Relaxed structures: Cmce Bi2TeO6(010) on I-4 ZnAl2Se4(001)

2 cells of Bi2TeO6(010) on 2 of ZnAl2Se4(001), with [101] along [110]; the film is strained by +3.4% and +3.2% in the plane and −2.6% along its normal. The learned potential PET-MAD placed the film on the substrate, for up to three pairs of terminations. DFT then relaxed up to 6 Å on each side of the interface, with the rest of the substrate held and the rest of the film rigid, and the same atoms of each slab alone.

The interface (16 Al, 24 Bi, 72 O, 32 Se, 12 Te and 8 Zn atoms), relaxed in r2SCAN+rVV10:
164
Lattice="5.5429 5.5429 0 -5.5429 5.5429 0 0 0 60.48" pbc="T T F"
Se -1.39 4.227 7.275
Se -4.158 6.855 7.275
Se 1.331 6.907 7.614
Se -1.336 9.724 7.615
Zn -2.77 3.084 8.768
Al -5.26 5.55 8.804
Al -0.287 5.534 8.804
Al 2.771 5.547 8.8
Zn -2.784 8.005 8.77
Se -1.294 1.346 10.223
Se 1.293 4.197 10.22
Se -4.074 4.261 10.446
Se -1.47 6.825 10.444
Al -0.002 8.313 11.606
Al -0.002 2.77 11.725
Se -1.46 4.175 12.907
Se 4.083 4.175 12.907
Se -4.083 6.911 12.907
Se 1.46 6.911 12.907
Zn 0 0 14.341
Al -2.771 2.772 14.341
Al 2.771 2.771 14.341
Zn 0 5.543 14.341
Se -1.368 1.46 15.776
Se 1.368 4.083 15.776
Se -1.368 7.003 15.776
Se 1.368 9.626 15.776
Al -2.772 5.543 17.054
Al 2.771 5.543 17.054
Se 1.312 1.403 18.333
Se -1.312 4.14 18.333
Se 1.312 6.946 18.333
Se -1.312 9.683 18.333
Al 0 0 19.767
Zn -2.771 2.772 19.767
Zn 2.771 2.771 19.767
Al 0 5.543 19.767
Se -4.14 4.231 21.201
Se 1.403 4.231 21.201
Se -1.403 6.855 21.201
Se 4.14 6.855 21.201
Al 0.002 2.767 22.5
Al 0.002 8.31 22.507
Se 4.101 4.24 23.714
Se -4.045 6.879 23.706
Se -1.453 4.183 23.777
Se 1.458 6.919 23.809
Al 2.693 2.885 25.104
Zn -5.468 5.526 25.225
Al -2.651 2.714 25.257
Zn -0.012 5.595 25.26
Se 1.088 3.843 26.567
Se 3.936 6.597 26.567
Se -1.424 7.2 26.565
Se 1.49 9.589 26.676
Al -2.914 5.813 27.825
O 1.389 6.253 28.837
O -4.233 6.167 28.96
O -1.659 5.551 29.06
Bi 1.838 4.269 29.225
O 3.874 4.643 29.2
Bi -0.912 1.014 29.398
Bi -0.243 7.077 29.762
Bi -3.185 5.196 30.77
O 0.059 5.424 31.145
O -2.612 7.277 31.143
O 2.88 7.377 31.148
O -5.455 5.502 31.189
O 1.231 3.417 32.476
O 1.201 9.009 32.474
O -1.577 3.877 32.639
O -1.586 9.344 32.591
Te 2.753 7.752 32.945
Te 0.029 4.99 32.976
Te -2.777 7.796 32.968
Te -0.076 10.514 32.992
O -3.909 6.134 33.217
O 1.532 6.225 33.396
O -1.211 6.566 33.419
O 4.306 6.5 33.472
O 0.083 4.541 34.781
O -2.886 8.173 34.782
O 2.656 8.173 34.782
O 0.083 10.084 34.781
Bi -0.004 2.289 35.752
Bi -2.79 4.881 35.754
Bi 2.753 4.881 35.754
Bi -0.004 7.832 35.752
O -1.404 3.584 36.994
O 1.372 3.585 37.027
O -4.176 6.358 36.963
O -1.397 6.355 36.993
O 1.366 6.358 36.963
O 4.145 6.355 36.993
O -1.404 9.127 36.994
O 1.372 9.128 37.027
Bi -0.003 5.058 38.238
Bi -2.795 7.646 38.238
Bi 2.748 7.646 38.238
Bi -0.003 10.601 38.238
O 0.082 1.771 39.211
O -2.899 5.39 39.208
O 2.644 5.39 39.208
O 0.082 7.314 39.211
O -1.401 3.59 40.524
O -1.401 9.133 40.524
O 1.369 3.572 40.64
O 1.369 9.114 40.64
Te -0.024 2.195 41.011
Te -2.796 4.967 41.01
Te 2.747 4.967 41.01
Te -0.024 7.738 41.011
O -1.428 6.37 41.381
O 4.115 6.37 41.381
O -4.199 6.334 41.507
O 1.344 6.334 41.507
O -0.115 2.63 42.81
O -2.688 4.541 42.81
O 2.854 4.541 42.81
O -0.115 8.173 42.81
Bi -0.019 4.881 43.782
Bi -2.775 7.832 43.781
Bi 2.768 7.832 43.781
Bi -0.019 10.424 43.782
O 1.367 3.584 45.023
O -4.169 6.355 45.022
O -1.405 6.358 44.992
O 1.374 6.355 45.022
O 4.138 6.358 44.992
O 1.367 9.127 45.023
O -1.399 3.585 45.056
O -1.399 9.128 45.056
Bi -0.023 2.103 46.266
Bi -2.775 5.058 46.266
Bi 2.768 5.058 46.266
Bi -0.023 7.646 46.266
O -0.127 5.39 47.237
O -2.689 7.314 47.239
O 2.854 7.314 47.239
O -0.127 10.933 47.237
O -1.264 3.454 48.632
O 1.496 3.704 48.557
O -1.264 8.997 48.632
O 1.496 9.247 48.557
Te -0.023 4.972 49.057
Te -2.775 7.737 49.058
Te 2.768 7.737 49.058
Te -0.023 10.515 49.057
O -4.296 6.5 49.49
O 1.247 6.5 49.49
O -1.521 6.213 49.589
O 4.022 6.213 49.589
O 0.099 4.452 50.875
O -2.743 8.267 50.876
O 2.8 8.267 50.876
O 0.099 9.995 50.875
Bi -0.212 2.597 52.075
Bi -2.994 4.585 52.082
Bi 2.549 4.585 52.082
Bi -0.212 8.14 52.075
O 1.333 3.363 53.183
O -1.438 3.809 53.169
O 1.333 8.906 53.183
O -1.438 9.352 53.169

The strained slab of Cmce Bi2TeO6(010) alone (24 Bi, 72 O and 12 Te atoms), relaxed in r2SCAN+rVV10:
108
Lattice="5.5429 5.5429 0 -5.5429 5.5429 0 0 0 38.4" pbc="T T F"
O -1.651 6.266 7.038
O -4.756 6.327 7.069
O 1.376 5.885 7.198
O 3.599 4.269 7.81
Bi 4.257 6.263 7.8
Bi 1.571 3.965 8.045
Bi -0.089 7.129 8.048
Bi -3.242 5.448 8.147
O -0.145 5.347 9.335
O -2.759 7.272 9.334
O 0.005 0.006 9.41
O 2.766 7.249 9.372
O 1.521 3.757 10.56
O 1.49 9.29 10.674
O -1.242 3.44 10.83
O -1.251 8.93 10.811
Te -0.037 4.971 11.184
Te -2.788 7.718 11.169
Te 2.75 7.755 11.15
Te -0.033 10.493 11.183
O -1.526 6.217 11.638
O -4.27 6.473 11.61
O 1.206 6.481 11.557
O 4.026 6.214 11.685
O 0.101 4.526 12.978
O -2.868 8.158 12.979
O 2.674 8.158 12.979
O 0.101 10.069 12.978
Bi 0.014 2.275 13.95
Bi 0.014 7.817 13.95
Bi -2.772 4.866 13.951
Bi 2.771 4.866 13.951
O -1.386 3.569 15.192
O 1.39 3.57 15.225
O -4.159 6.343 15.16
O -1.379 6.34 15.191
O 1.384 6.343 15.16
O 4.163 6.34 15.191
O -1.386 9.112 15.192
O 1.39 9.113 15.225
Bi 0.015 5.043 16.435
Bi -2.777 7.631 16.435
Bi 2.766 7.631 16.435
Bi 0.015 10.586 16.435
O 0.1 1.756 17.408
O -2.881 5.375 17.406
O 2.662 5.375 17.406
O 0.1 7.299 17.408
O -1.383 3.575 18.722
O -1.383 9.118 18.722
O 1.387 3.557 18.837
O 1.387 9.1 18.837
Te -0.006 2.18 19.208
Te -2.778 4.952 19.207
Te 2.765 4.952 19.207
Te -0.006 7.723 19.208
O -1.41 6.355 19.579
O 4.133 6.355 19.579
O -4.181 6.319 19.704
O 1.362 6.319 19.704
O -0.097 2.615 21.007
O -2.67 4.526 21.007
O 2.873 4.526 21.007
O -0.097 8.158 21.007
Bi -0.001 4.866 21.979
Bi -2.757 7.817 21.978
Bi 2.786 7.817 21.978
Bi -0.001 10.409 21.979
O 1.385 3.569 23.22
O -4.151 6.34 23.219
O -1.387 6.343 23.189
O 1.392 6.34 23.219
O 4.156 6.343 23.189
O 1.385 9.112 23.22
O -1.381 3.57 23.253
O -1.381 9.113 23.253
Bi -0.005 2.088 24.463
Bi -2.757 5.043 24.463
Bi 2.786 5.043 24.463
Bi -0.005 7.631 24.463
O -0.109 5.375 25.434
O -2.671 7.299 25.437
O 2.872 7.299 25.437
O -0.109 10.918 25.434
O -1.246 3.44 26.829
O 1.514 3.689 26.754
O -1.246 8.982 26.829
O 1.514 9.232 26.754
Te -0.005 4.957 27.254
Te -2.757 7.722 27.255
Te 2.786 7.722 27.255
Te -0.005 10.5 27.254
O -4.278 6.485 27.688
O 1.265 6.485 27.688
O -1.503 6.198 27.786
O 4.04 6.198 27.786
O 0.117 4.438 29.073
O -2.725 8.252 29.074
O 2.818 8.252 29.074
O 0.117 9.981 29.073
Bi -0.194 2.582 30.273
Bi -2.976 4.57 30.279
Bi 2.567 4.57 30.279
Bi -0.194 8.125 30.273
O 1.351 3.348 31.38
O -1.42 3.794 31.367
O 1.351 8.891 31.38
O -1.42 9.337 31.367
